Relaxed structures: Pm-3m CoGa(110) on Ia-3 La2O3(110)

8 cells of CoGa(110) on 1 of La2O3(110), with [1-1-1] along [1-1-1]; the film is strained by −0.1% and −0.1% in the plane and +0.2% along its normal. The learned potential PET-MAD placed the film on the substrate, for up to three pairs of terminations. DFT then relaxed up to 6 Å on each side of the interface, with the rest of the substrate held and the rest of the film rigid, and the same atoms of each slab alone.

The interface (48 Co, 48 Ga, 40 La and 60 O atoms), relaxed in r2SCAN+rVV10:
196
Lattice="9.8162 0 0 -3.2721 9.2548 0 0 0 44.8" pbc="T T F"
La 1.867 5.608 6.936
O 5.573 0.933 6.987
O 5.866 8.563 7.033
O 4.21 5.542 7.119
La -1.835 7.83 7.144
La 4.71 3.201 7.176
O -0.43 5.976 7.227
La 7.859 1.274 7.339
O 2.182 3.456 7.34
O 6.941 3.511 7.434
La 4.751 7.072 8.734
O -0.828 9.176 8.652
O 2.235 6.875 8.817
O -0.577 2.401 8.962
La -1.573 4.601 8.957
La 1.604 9.248 9.008
O 7.155 6.83 9.058
O 7.274 0.117 9.304
La 1.767 2.192 9.27
O 4.268 2.349 9.289
La -1.453 7.955 10.848
O 7.106 3.474 10.88
O 4.337 5.976 10.87
La 8.341 1.429 11.046
O -0.543 5.659 10.991
La 1.822 6.041 11.047
O 2.224 3.686 11.119
O 0.886 0.883 11.197
O 0.866 8.359 11.182
La 4.739 3.617 11.255
O 4.167 9.246 12.727
La 7.994 4.759 12.799
O -2.488 7.166 12.816
O 4.056 2.019 12.938
La 1.636 2.314 13.027
La 4.908 6.941 13.027
O -0.784 2.609 13.117
O 2.488 6.716 13.238
O 5.649 4.636 13.327
La 1.822 9.123 13.256
La 8.367 1.025 14.803
O 2.377 3.726 14.873
O -0.895 5.52 14.888
O 1.041 0.953 14.963
La 4.722 3.207 15.031
La -1.823 7.834 15.031
O 0.551 8.241 15.099
O 5.993 1.169 15.188
O 5.503 7.937 15.174
La 1.45 5.916 15.259
O 5.76 4.558 16.734
O 8.775 2.271 16.824
La 1.45 2.446 16.806
O 2.721 7.071 16.945
La 4.908 0 17.035
La -1.636 4.627 17.035
O 3.823 2.184 17.124
O -2.231 6.984 17.245
O 0.784 4.697 17.335
La 5.095 6.809 17.263
La 5.095 3.339 18.81
O 1.041 1.318 18.896
O 0.551 8.085 18.881
O 5.993 1.014 18.971
La 8.367 1.421 19.038
La 1.822 6.048 19.038
O 5.503 8.302 19.106
O 7.439 3.735 19.181
O 4.167 5.529 19.196
La -1.823 8.23 19.267
O 0.88 4.621 20.724
La 4.713 0.137 20.816
O 4.062 2.545 20.832
La 1.639 2.31 21.022
O 7.334 6.645 20.96
La 4.916 6.945 21.036
O 2.502 7.251 21.106
O 9.023 2.078 21.248
La -1.442 4.496 21.242
O -0.914 9.254 21.309
La 1.848 5.687 22.815
O 5.636 0.932 22.922
O 4.346 5.585 22.964
O 5.637 8.327 22.956
La 4.729 3.231 23.065
O 2.283 3.346 23.144
O 7.101 3.654 23.142
La -1.818 7.848 23.084
O -0.544 5.794 23.217
La 7.998 1.284 23.301
O 2.529 0.133 24.451
O 2.338 7.079 24.597
O -0.455 2.577 24.684
La 4.694 7.082 24.812
La -1.564 4.607 24.926
La 1.582 9.217 24.975
La 1.779 2.171 25.075
O 7.118 6.73 25.163
O 7.316 0.089 25.323
O 4.256 2.419 25.299
Ga -2.451 7.029 27.092
Ga 7.428 0.122 27.249
Ga 4.233 2.448 27.243
Ga -0.728 2.389 27.603
Ga 0.883 4.699 27.64
Ga 2.482 7.027 27.613
Ga 2.5 0.047 27.666
Ga 5.793 4.747 27.663
Co 0.053 0.05 27.893
Co 4.948 0.08 27.94
Co 1.74 2.388 27.935
Co 6.636 2.414 27.903
Co -1.574 4.719 27.909
Co 3.333 4.709 27.892
Co -0.005 6.998 27.885
Co 4.936 7.039 27.917
Ga 0.867 1.227 29.8
Co 3.331 1.242 29.813
Ga 5.786 1.25 29.778
Co 8.231 1.229 29.79
Co 0.061 3.55 29.825
Co 4.961 3.548 29.79
Ga 2.526 3.558 29.801
Ga 7.423 3.554 29.807
Ga -0.776 5.873 29.797
Co 1.685 5.864 29.813
Ga 4.138 5.865 29.803
Co 6.599 5.869 29.817
Co -1.586 8.174 29.825
Ga 0.858 8.161 29.802
Co 3.325 8.19 29.807
Ga 5.784 8.175 29.781
Co 0.053 0.078 31.815
Ga 2.51 0.085 31.776
Co 4.964 0.085 31.812
Ga 7.417 0.082 31.775
Ga -0.768 2.386 31.777
Co 1.688 2.397 31.817
Ga 4.145 2.395 31.778
Co 6.597 2.395 31.812
Co -1.579 4.706 31.822
Ga 0.872 4.709 31.784
Co 3.327 4.712 31.818
Ga 5.78 4.708 31.772
Ga -2.402 7.02 31.787
Co 0.056 7.02 31.821
Ga 2.512 7.031 31.778
Co 4.963 7.024 31.817
Ga 0.873 1.239 33.816
Co 3.327 1.238 33.793
Ga 5.781 1.239 33.816
Co 8.235 1.238 33.793
Co 0.055 3.552 33.793
Ga 2.509 3.553 33.816
Co 4.963 3.552 33.793
Ga 7.417 3.553 33.816
Ga -0.763 5.866 33.816
Co 1.691 5.865 33.793
Ga 4.145 5.866 33.816
Co 6.599 5.865 33.793
Co -1.581 8.179 33.793
Ga 0.873 8.18 33.816
Co 3.327 8.179 33.793
Ga 5.781 8.18 33.816
Co 0.053 0.081 35.773
Ga 2.508 0.082 35.809
Co 4.962 0.081 35.773
Ga 7.416 0.082 35.809
Ga -0.764 2.396 35.809
Co 1.689 2.394 35.773
Ga 4.144 2.396 35.809
Co 6.597 2.394 35.773
Co -1.583 4.708 35.773
Ga 0.872 4.71 35.809
Co 3.326 4.708 35.773
Ga 5.78 4.71 35.809
Ga -2.4 7.023 35.809
Co 0.053 7.022 35.773
Ga 2.508 7.023 35.809
Co 4.961 7.022 35.773
Co 3.328 1.238 37.698
Co 8.236 1.238 37.698
Co 0.055 3.552 37.698
Co 4.963 3.552 37.698
Co 1.691 5.866 37.698
Co 6.6 5.866 37.698
Co -1.581 8.179 37.698
Co 3.328 8.179 37.698
Ga 0.873 1.239 37.986
Ga 5.781 1.239 37.986
Ga 2.509 3.553 37.986
Ga 7.417 3.553 37.986
Ga -0.763 5.866 37.986
Ga 4.145 5.866 37.986
Ga 0.873 8.18 37.986
Ga 5.781 8.18 37.986

The strained slab of Pm-3m CoGa(110) alone (48 Co and 48 Ga atoms), relaxed in r2SCAN+rVV10:
96
Lattice="9.8162 0 0 -3.2721 9.2548 0 0 0 24" pbc="T T F"
Ga 2.517 0.093 6.793
Ga 7.425 0.093 6.792
Ga -0.755 2.407 6.793
Ga 4.154 2.407 6.792
Ga 0.881 4.72 6.792
Ga 5.789 4.72 6.793
Ga -2.391 7.034 6.793
Ga 2.517 7.034 6.793
Co 0.063 0.092 7.079
Co 4.971 0.093 7.079
Co 1.7 2.407 7.079
Co 6.607 2.406 7.079
Co -1.573 4.72 7.079
Co 3.335 4.72 7.079
Co 0.063 7.034 7.079
Co 4.972 7.034 7.079
Ga 0.881 1.25 8.975
Co 3.335 1.249 9.019
Ga 5.789 1.25 8.976
Co 8.243 1.249 9.019
Co 0.063 3.563 9.019
Ga 2.517 3.563 8.976
Co 4.971 3.563 9.019
Ga 7.425 3.563 8.976
Ga -0.755 5.877 8.976
Co 1.699 5.877 9.019
Ga 4.153 5.877 8.975
Co 6.607 5.877 9.019
Co -1.573 8.191 9.019
Ga 0.881 8.191 8.976
Co 3.335 8.191 9.019
Ga 5.789 8.191 8.976
Co 0.063 0.093 11.006
Ga 2.517 0.092 10.982
Co 4.971 0.092 11.006
Ga 7.425 0.092 10.982
Ga -0.755 2.406 10.982
Co 1.699 2.406 11.006
Ga 4.153 2.406 10.982
Co 6.607 2.406 11.006
Co -1.573 4.72 11.006
Ga 0.881 4.72 10.982
Co 3.335 4.72 11.006
Ga 5.789 4.72 10.982
Ga -2.391 7.034 10.982
Co 0.063 7.034 11.006
Ga 2.517 7.034 10.982
Co 4.971 7.034 11.006
Ga 0.881 1.25 13.009
Co 3.335 1.249 12.986
Ga 5.789 1.25 13.009
Co 8.243 1.249 12.986
Co 0.063 3.562 12.986
Ga 2.517 3.563 13.009
Co 4.971 3.562 12.986
Ga 7.425 3.563 13.009
Ga -0.755 5.877 13.009
Co 1.699 5.876 12.986
Ga 4.153 5.877 13.009
Co 6.607 5.876 12.986
Co -1.573 8.19 12.986
Ga 0.881 8.191 13.009
Co 3.335 8.19 12.986
Ga 5.789 8.191 13.009
Co 0.062 0.091 14.967
Ga 2.517 0.093 15.003
Co 4.97 0.091 14.967
Ga 7.425 0.093 15.003
Ga -0.756 2.406 15.003
Co 1.698 2.405 14.967
Ga 4.153 2.406 15.003
Co 6.606 2.405 14.967
Co -1.574 4.718 14.967
Ga 0.881 4.72 15.003
Co 3.334 4.718 14.967
Ga 5.789 4.72 15.003
Ga -2.392 7.034 15.003
Co 0.062 7.032 14.967
Ga 2.517 7.034 15.003
Co 4.97 7.032 14.967
Co 3.336 1.249 16.891
Co 8.244 1.249 16.891
Co 0.064 3.562 16.891
Co 4.972 3.562 16.891
Co 1.7 5.876 16.891
Co 6.608 5.876 16.891
Co -1.572 8.19 16.891
Co 3.336 8.19 16.891
Ga 0.881 1.249 17.179
Ga 5.789 1.249 17.179
Ga 2.517 3.563 17.179
Ga 7.425 3.563 17.179
Ga -0.755 5.877 17.179
Ga 4.153 5.877 17.179
Ga 0.881 8.19 17.179
Ga 5.789 8.19 17.179

The interface (48 Co, 48 Ga, 40 La and 60 O atoms), relaxed in r2SCAN+rVV10:
196
Lattice="9.8162 0 0 -3.2721 9.2548 0 0 0 44.8" pbc="T T F"
O 0.89 4.561 6.928
La 4.711 0.272 6.984
O 4.1 2.507 6.996
O 7.115 6.402 7.128
La 1.665 2.4 7.216
La 4.948 6.988 7.189
O 2.652 7.501 7.208
La -1.365 4.477 7.375
O 2.568 0.045 7.539
O -0.659 2.122 7.465
La 1.816 5.771 8.705
O 4.325 5.663 8.912
O 5.628 8.332 8.871
O 5.627 0.937 8.958
La -1.796 7.83 8.995
La 4.753 3.272 9.091
O 2.262 3.368 9.236
O 7.13 3.611 9.187
O -0.551 5.779 9.188
La 8.031 1.32 9.302
O -0.788 9.168 10.786
O 2.236 6.903 10.851
La 4.723 7.082 10.883
O -0.532 2.456 11.009
La 4.898 0.006 11.089
La -1.616 4.638 11.089
O 7.094 6.813 11.139
La 1.826 2.185 11.3
O 4.312 2.358 11.299
O 7.343 0.053 11.382
La -1.45 7.966 12.84
O 7.095 3.458 12.911
O 4.314 5.945 12.926
O -0.551 5.642 13.001
La 8.367 1.421 13.069
O 2.231 3.675 13.137
La 1.822 6.048 13.069
O 0.895 0.901 13.226
O 0.895 8.362 13.212
La 4.722 3.602 13.297
La 7.994 4.759 14.844
O 4.167 9.246 14.772
O -2.488 7.166 14.862
O 4.056 2.019 14.983
La 1.636 2.314 15.072
La 4.908 6.941 15.072
O -0.784 2.609 15.162
O 2.488 6.716 15.283
La 1.822 9.123 15.301
O 5.649 4.636 15.373
La 8.367 1.025 16.848
O 2.377 3.726 16.919
O -0.895 5.52 16.933
O 1.041 0.953 17.008
La 4.722 3.207 17.076
La -1.823 7.834 17.076
O 0.551 8.241 17.144
O 5.993 1.169 17.234
O 5.503 7.937 17.219
La 1.45 5.916 17.305
O 5.76 4.558 18.78
O 8.775 2.271 18.869
La 1.45 2.446 18.852
O 2.721 7.071 18.99
La 4.908 0 19.08
La -1.636 4.627 19.08
O 3.823 2.184 19.169
La 5.095 6.809 19.308
O -2.231 6.984 19.291
O 0.784 4.697 19.38
La 5.099 3.347 20.857
O 0.538 8.069 20.908
O 6.009 1.021 20.991
O 1.058 1.346 20.98
La 8.371 1.441 21.094
La 1.82 6.04 21.091
O 5.526 8.319 21.12
O 4.147 5.524 21.193
O 7.457 3.766 21.286
La -1.831 8.237 21.297
La 4.733 0.124 22.838
O 4.012 2.532 22.845
O 0.918 4.648 22.92
O 7.406 6.642 23.028
La 1.647 2.317 23.148
La 4.912 6.906 23.093
O 2.489 7.237 23.169
O 9.052 2.134 23.314
O 2.378 0.017 23.43
La -1.428 4.487 23.454
O 5.813 1 24.678
O 4.237 5.365 24.664
O 5.79 8.42 24.687
La 1.915 5.673 24.874
La 4.773 3.17 25.039
La -1.844 7.884 24.995
La 7.979 1.129 25.149
O 2.286 3.295 25.346
O 7.2 3.503 25.319
O -0.546 5.903 25.316
Ga 2.34 3.359 27.309
Ga 7.302 3.511 27.294
Ga -0.738 5.709 27.267
Ga 5.7 1.08 27.742
Ga 4.125 5.678 27.656
Ga 0.781 8.025 27.732
Ga 5.678 8.063 27.709
Ga 0.778 1.071 27.756
Co 3.234 1.101 27.991
Co 8.146 1.167 28.03
Co -0.093 3.393 27.979
Co 4.837 3.369 28.022
Co 1.694 5.742 28.006
Co 6.588 5.764 27.986
Co -1.671 8.003 28.012
Co 3.238 7.98 27.993
Ga 0.796 4.562 29.839
Ga 4.051 2.239 29.905
Co 1.615 2.258 29.889
Co 6.517 2.251 29.925
Ga 8.971 2.268 29.914
Co 3.251 4.558 29.92
Ga 5.717 4.564 29.859
Co 8.158 4.566 29.881
Co -0.019 6.869 29.902
Ga 2.44 6.875 29.921
Co 4.888 6.877 29.915
Ga 7.348 6.872 29.906
Ga -0.842 9.189 29.893
Co 1.613 9.184 29.913
Ga 4.061 9.185 29.884
Co 6.516 9.193 29.937
Ga 0.8 1.101 31.878
Co 3.25 1.087 31.918
Ga 5.706 1.097 31.88
Co 8.16 1.09 31.921
Co -0.015 3.413 31.91
Ga 2.432 3.406 31.877
Co 4.89 3.408 31.916
Ga 7.344 3.413 31.873
Ga -0.844 5.713 31.867
Co 1.606 5.712 31.916
Ga 4.065 5.712 31.878
Co 6.517 5.718 31.913
Co -1.659 8.035 31.921
Ga 0.791 8.023 31.878
Co 3.249 8.036 31.921
Ga 5.702 8.03 31.887
Co 1.613 2.248 33.894
Ga 4.067 2.249 33.917
Co 6.521 2.248 33.894
Ga 8.976 2.249 33.917
Ga 0.795 4.562 33.917
Co 3.249 4.561 33.894
Ga 5.704 4.562 33.917
Co 8.158 4.561 33.894
Co -0.023 6.875 33.894
Ga 2.431 6.876 33.917
Co 4.886 6.875 33.894
Ga 7.34 6.876 33.917
Ga -0.841 9.19 33.917
Co 1.613 9.189 33.894
Ga 4.067 9.19 33.917
Co 6.522 9.189 33.894
Ga 0.795 1.092 35.91
Co 3.248 1.09 35.874
Ga 5.703 1.092 35.91
Co 8.156 1.09 35.874
Co -0.024 3.404 35.874
Ga 2.431 3.406 35.91
Co 4.884 3.404 35.874
Ga 7.339 3.406 35.91
Ga -0.841 5.719 35.91
Co 1.612 5.718 35.874
Ga 4.067 5.719 35.91
Co 6.52 5.718 35.874
Co -1.66 8.031 35.874
Ga 0.795 8.033 35.91
Co 3.248 8.031 35.874
Ga 5.703 8.033 35.91
Co 1.614 2.248 37.799
Co 6.522 2.248 37.799
Co 3.25 4.562 37.799
Co 8.158 4.562 37.799
Co -0.022 6.875 37.799
Co 4.886 6.875 37.799
Co 1.614 9.189 37.799
Co 6.522 9.189 37.799
Ga 4.068 2.248 38.087
Ga 8.976 2.248 38.087
Ga 0.796 4.562 38.087
Ga 5.704 4.562 38.087
Ga 2.432 6.876 38.087
Ga 7.34 6.876 38.087
Ga -0.841 9.19 38.087
Ga 4.068 9.19 38.087
